Relaxed structures: Fm-3m Cu(111) on P63/mmc Os(0001)

9 cells of Cu(111) on 7 of Os(0001), with [1-10] along [5-4-10]; the film is strained by −4.7% and −4.7% in the plane and +2.8% along its normal. The learned potential PET-MAD placed the film on the substrate, for up to three pairs of terminations. DFT then relaxed up to 6 Å on each side of the interface, with the rest of the substrate held and the rest of the film rigid, and the same atoms of each slab alone.

The interface (Cu54Os42), relaxed in r2SCAN+rVV10:
96
Lattice="-1.3642 7.0887 0 -5.4569 -4.7258 0 0 0 38.4" pbc="T T F"
Os -5.454 -3.148 7.45
Os -4.089 -0.785 7.45
Os -1.361 -0.785 7.45
Os -5.454 1.578 7.45
Os -2.725 1.578 7.45
Os -4.089 3.941 7.45
Os -1.361 3.941 7.45
Os -5.454 -1.574 9.537
Os -2.725 -1.574 9.537
Os -4.09 0.789 9.537
Os -1.361 0.789 9.537
Os -5.454 3.152 9.537
Os -2.726 3.152 9.537
Os -1.361 5.515 9.537
Os -5.456 -3.15 11.717
Os -4.092 -0.787 11.717
Os -1.364 -0.787 11.717
Os -5.456 1.576 11.717
Os -2.728 1.576 11.717
Os -4.092 3.938 11.717
Os -1.364 3.938 11.717
Os -5.459 -1.57 13.907
Os -2.729 -1.575 13.906
Os -4.09 0.791 13.906
Os -1.363 0.792 13.908
Os -5.456 3.153 13.909
Os -2.727 3.153 13.908
Os -1.366 5.515 13.909
Os -5.453 -3.142 16.047
Os -4.091 -0.785 16.033
Os -1.367 -0.786 16.044
Os -5.455 1.573 16.046
Os -2.722 1.578 16.052
Os -4.089 3.936 16.051
Os -1.367 3.942 16.059
Os -2.748 -1.587 18.132
Os -5.451 -1.547 18.137
Os -4.075 0.784 18.132
Os -1.333 0.782 18.138
Os -5.467 3.136 18.136
Os -2.731 3.144 18.142
Os -1.375 5.54 18.14
Cu -4.042 -0.694 20.346
Cu -5.408 -4.631 20.365
Cu -3.557 -2.984 20.426
Cu -1.691 -1.457 20.436
Cu -4.528 1.753 20.439
Cu -5.906 -2.34 20.484
Cu -6.258 0.04 20.472
Cu -2.311 0.903 20.459
Cu -2.67 3.282 20.634
Cu -3.118 -1.72 22.542
Cu -4.937 -3.315 22.564
Cu -5.394 -0.958 22.57
Cu -1.305 -0.141 22.553
Cu -3.601 0.635 22.556
Cu -5.864 1.422 22.561
Cu -1.763 2.199 22.645
Cu -4.05 3 22.631
Cu -2.209 4.588 22.642
Cu -4.487 -1.993 24.689
Cu -2.673 -0.414 24.68
Cu -4.948 0.37 24.69
Cu -0.849 1.156 24.712
Cu -3.131 1.944 24.721
Cu -5.404 2.732 24.712
Cu -1.304 3.523 24.725
Cu -3.584 4.315 24.718
Cu -1.762 5.892 24.712
Cu -5.402 -4.627 26.83
Cu -3.583 -3.052 26.83
Cu -5.857 -2.264 26.83
Cu -1.764 -1.477 26.83
Cu -4.038 -0.689 26.83
Cu -6.312 0.099 26.83
Cu -2.219 0.886 26.83
Cu -4.493 1.674 26.83
Cu -2.674 3.249 26.83
Cu -4.953 -3.322 28.922
Cu -3.134 -1.746 28.922
Cu -5.408 -0.959 28.922
Cu -1.315 -0.171 28.922
Cu -3.589 0.616 28.922
Cu -5.862 1.404 28.922
Cu -1.77 2.192 28.922
Cu -4.043 2.979 28.922
Cu -2.224 4.555 28.922
Cu -4.498 -2.008 31.021
Cu -2.679 -0.433 31.021
Cu -4.953 0.355 31.021
Cu -0.86 1.142 31.021
Cu -3.134 1.93 31.021
Cu -5.408 2.717 31.021
Cu -1.315 3.505 31.021
Cu -3.589 4.293 31.021
Cu -1.77 5.868 31.021

The strained slab of Fm-3m Cu(111) alone (Cu54), relaxed in r2SCAN+rVV10:
54
Lattice="-1.3642 7.0887 0 -5.4569 -4.7258 0 0 0 24" pbc="T T F"
Cu -5.398 -4.616 6.691
Cu -3.579 -3.041 6.691
Cu -5.853 -2.253 6.691
Cu -1.76 -1.465 6.691
Cu -4.034 -0.678 6.691
Cu -6.308 0.11 6.691
Cu -2.215 0.897 6.691
Cu -4.489 1.685 6.691
Cu -2.67 3.26 6.691
Cu -4.943 -3.3 8.807
Cu -3.124 -1.724 8.807
Cu -5.398 -0.937 8.807
Cu -1.305 -0.149 8.807
Cu -3.579 0.638 8.807
Cu -5.852 1.426 8.807
Cu -1.76 2.214 8.807
Cu -4.033 3.001 8.807
Cu -2.214 4.577 8.807
Cu -4.488 -1.985 10.924
Cu -2.669 -0.41 10.924
Cu -4.943 0.378 10.924
Cu -0.85 1.166 10.924
Cu -3.124 1.953 10.924
Cu -5.398 2.741 10.924
Cu -1.305 3.529 10.924
Cu -3.579 4.316 10.924
Cu -1.76 5.891 10.924
Cu -5.401 -4.62 13.043
Cu -3.582 -3.045 13.043
Cu -5.856 -2.257 13.043
Cu -1.763 -1.47 13.043
Cu -4.037 -0.682 13.043
Cu -6.311 0.106 13.043
Cu -2.218 0.893 13.043
Cu -4.492 1.681 13.043
Cu -2.673 3.256 13.043
Cu -4.952 -3.315 15.134
Cu -3.133 -1.739 15.134
Cu -5.407 -0.952 15.134
Cu -1.314 -0.164 15.134
Cu -3.588 0.623 15.134
Cu -5.861 1.411 15.134
Cu -1.769 2.199 15.134
Cu -4.042 2.986 15.134
Cu -2.223 4.562 15.134
Cu -4.497 -2.001 17.234
Cu -2.678 -0.426 17.234
Cu -4.952 0.362 17.234
Cu -0.859 1.149 17.234
Cu -3.133 1.937 17.234
Cu -5.407 2.724 17.234
Cu -1.314 3.512 17.234
Cu -3.588 4.3 17.234
Cu -1.768 5.875 17.234
